Relaxed surfaces of LiRhNiSb (P4/nmm)

Miller indices refer to the conventional cell with roughly a = 4.3 Å, c = 5.9 Å. A slab's termination, or an adsorbate's site, needn't be the most stable one. Unless it was free, the lattice is the bulk crystal's, which may come from another functional.

A (112) slab (12 Li, 12 Ni, 12 Rh and 12 Sb atoms), relaxed in r2SCAN:
48
Lattice="6.153 0 0 0 8.4699 0 0 0 25.043" pbc="T T F"
Li 3.076 6.092 6.895
Li 3.076 1.762 6.97
Sb 0 6.064 7.008
Sb 0 1.804 7.141
Rh 1.439 3.951 7.414
Rh 4.714 3.951 7.414
Ni 1.248 8.14 7.581
Ni 4.905 8.14 7.581
Ni 1.46 6.056 9.229
Ni 4.693 6.056 9.229
Sb 3.076 8.042 9.27
Rh 1.547 1.746 9.369
Rh 4.606 1.746 9.369
Li 0 3.873 9.432
Sb 3.076 3.96 9.376
Li 0 8.104 9.55
Sb 0 5.839 11.359
Li 3.076 5.893 11.387
Sb 0 1.729 11.518
Li 3.076 1.663 11.489
Ni 1.574 3.79 11.46
Ni 4.579 3.79 11.46
Rh 1.554 8.009 11.507
Rh 4.599 8.009 11.507
Sb 3.076 3.567 13.525
Rh 1.523 5.756 13.536
Rh 4.63 5.756 13.536
Ni 1.503 1.505 13.583
Ni 4.65 1.505 13.583
Li 0 3.632 13.554
Li 0 7.872 13.656
Sb 3.076 7.926 13.684
Li 3.076 5.661 15.493
Li 3.076 1.422 15.611
Sb 0 1.335 15.667
Rh 1.529 3.549 15.674
Rh 4.624 3.549 15.674
Sb 0 5.723 15.773
Ni 1.616 7.709 15.813
Ni 4.537 7.709 15.813
Ni 1.829 5.625 17.462
Ni 4.324 5.625 17.462
Rh 1.637 1.344 17.629
Rh 4.516 1.344 17.629
Sb 3.076 3.491 17.902
Sb 3.076 7.701 18.035
Li 0 3.533 18.073
Li 0 7.673 18.148

A (100) slab (6 Li, 6 Ni, 6 Rh and 6 Sb atoms), relaxed in r2SCAN:
24
Lattice="4.3508 0 0 0 5.8206 0 0 0 25.2171" pbc="T T F"
Li 1.088 4.374 6.763
Sb 1.088 1.479 7.001
Rh 3.263 0.093 7.405
Ni 3.263 2.753 7.432
Ni 1.088 2.892 9.151
Rh 1.088 5.81 9.31
Sb 3.263 4.278 9.391
Li 3.263 1.466 9.484
Sb 1.088 1.538 11.438
Li 1.088 4.332 11.447
Ni 3.263 2.904 11.631
Rh 3.263 5.807 11.57
Rh 1.088 0.013 13.647
Ni 1.088 2.917 13.586
Li 3.263 1.489 13.77
Sb 3.263 4.283 13.779
Li 1.088 4.354 15.733
Sb 1.088 1.543 15.826
Rh 3.263 0.01 15.907
Ni 3.263 2.929 16.067
Ni 1.088 3.067 17.785
Rh 1.088 5.728 17.812
Sb 3.263 4.341 18.216
Li 3.263 1.446 18.454

A (101) slab (8 Li, 8 Ni, 8 Rh and 8 Sb atoms), relaxed in r2SCAN:
32
Lattice="4.3508 0 0 0 7.267 0 0 0 28.3053" pbc="T T F"
Li 3.263 1.534 7.157
Rh 1.088 2.702 8.332
Ni 3.263 6.355 8.517
Sb 1.088 0.208 8.78
Sb 3.263 3.942 8.898
Ni 1.088 5.124 9.684
Rh 3.263 1.421 9.827
Li 1.088 2.603 10.745
Li 3.263 6.16 10.797
Rh 1.088 0.125 11.493
Ni 3.263 3.736 11.512
Sb 1.088 4.855 12.319
Sb 3.263 1.339 12.47
Ni 1.088 2.454 13.281
Rh 3.263 6.061 13.31
Li 3.263 3.578 14.152
Li 1.088 7.256 14.153
Ni 3.263 1.113 15.024
Rh 1.088 4.773 14.996
Sb 1.088 2.228 15.835
Sb 3.263 5.979 15.986
Rh 3.263 3.442 16.812
Ni 1.088 7.098 16.793
Li 1.088 4.674 17.508
Li 3.263 0.964 17.56
Rh 1.088 2.146 18.479
Ni 3.263 5.71 18.622
Sb 1.088 6.892 19.407
Sb 3.263 3.359 19.525
Ni 1.088 4.479 19.789
Rh 3.263 0.865 19.973
Li 1.088 2.033 21.149

A (113) slab (28 Li, 28 Ni, 28 Rh and 28 Sb atoms), relaxed in r2SCAN:
112
Lattice="6.153 0 0 0 21.8232 0 0 0 25.8278" pbc="T T F"
Li 0 11.991 7.252
Li 3.076 0.789 7.386
Sb 3.076 12.003 7.436
Sb 0 0.736 7.579
Li 0 16.261 7.725
Ni 1.205 20.342 7.66
Ni 4.948 20.342 7.66
Li 3.076 5.053 8.082
Rh 1.618 14.042 8.086
Rh 4.535 14.042 8.086
Rh 1.423 2.851 8.227
Rh 4.73 2.851 8.227
Sb 0 5.022 8.199
Sb 3.076 16.221 8.222
Li 3.076 9.138 8.818
Ni 1.515 18.148 8.876
Ni 4.638 18.148 8.876
Ni 1.237 7.012 9.095
Ni 4.916 7.012 9.095
Sb 0 9.206 9.058
Sb 3.076 20.104 9.257
Rh 1.513 11.334 9.505
Rh 4.64 11.334 9.505
Li 0 20.133 9.571
Rh 1.564 0.405 9.774
Rh 4.589 0.405 9.774
Sb 0 13.525 9.99
Li 3.076 13.464 10.006
Li 0 2.48 10.217
Sb 3.076 2.594 10.156
Ni 1.532 15.695 10.275
Ni 4.621 15.695 10.275
Ni 1.454 4.678 10.385
Ni 4.699 4.678 10.385
Sb 3.076 6.644 10.714
Sb 0 17.638 10.812
Li 3.076 17.642 10.831
Li 0 6.647 11.046
Rh 1.543 8.79 11.219
Rh 4.61 8.79 11.219
Rh 1.567 19.718 11.463
Rh 4.586 19.718 11.463
Li 0 10.875 11.611
Sb 3.076 10.931 11.601
Li 3.076 21.796 11.846
Sb 0 0.025 11.868
Ni 1.534 12.974 11.98
Ni 4.619 12.974 11.98
Ni 1.594 2.046 12.197
Ni 4.559 2.046 12.197
Sb 3.076 15.045 12.246
Li 0 15.058 12.334
Sb 0 4.074 12.464
Li 3.076 4.133 12.48
Rh 1.584 6.21 12.914
Rh 4.569 6.21 12.914
Rh 1.541 17.121 12.914
Rh 4.612 17.121 12.914
Li 3.076 8.286 13.348
Sb 0 8.345 13.364
Li 0 19.185 13.493
Ni 1.594 10.374 13.631
Ni 4.559 10.374 13.631
Sb 3.076 19.197 13.582
Ni 1.534 21.269 13.848
Ni 4.619 21.269 13.848
Sb 0 12.395 13.96
Li 3.076 12.447 13.982
Li 0 1.545 14.217
Sb 3.076 1.488 14.227
Rh 1.567 14.525 14.364
Rh 4.586 14.525 14.364
Rh 1.543 3.63 14.609
Rh 4.61 3.63 14.609
Li 0 5.773 14.782
Sb 0 16.605 15.016
Li 3.076 16.601 14.997
Sb 3.076 5.775 15.113
Ni 1.454 7.742 15.443
Ni 4.699 7.742 15.443
Li 0 9.939 15.611
Ni 1.532 18.548 15.553
Ni 4.621 18.548 15.553
Sb 3.076 9.826 15.672
Sb 0 20.718 15.838
Li 3.076 20.779 15.821
Rh 1.564 12.014 16.054
Rh 4.589 12.014 16.054
Rh 1.513 1.085 16.322
Rh 4.64 1.085 16.322
Li 0 14.11 16.257
Sb 3.076 14.139 16.571
Ni 1.237 5.408 16.733
Ni 4.916 5.408 16.733
Sb 0 3.214 16.77
Li 3.076 3.282 17.009
Ni 1.515 16.095 16.951
Ni 4.638 16.095 16.951
Sb 0 7.398 17.628
Rh 1.423 9.568 17.601
Rh 4.73 9.568 17.601
Sb 3.076 18.022 17.605
Li 3.076 7.367 17.746
Rh 1.618 20.201 17.742
Rh 4.535 20.201 17.742
Li 0 17.981 18.102
Sb 0 11.684 18.249
Ni 1.205 13.9 18.168
Ni 4.948 13.9 18.168
Sb 3.076 0.417 18.391
Li 3.076 11.63 18.442
Li 0 0.429 18.576
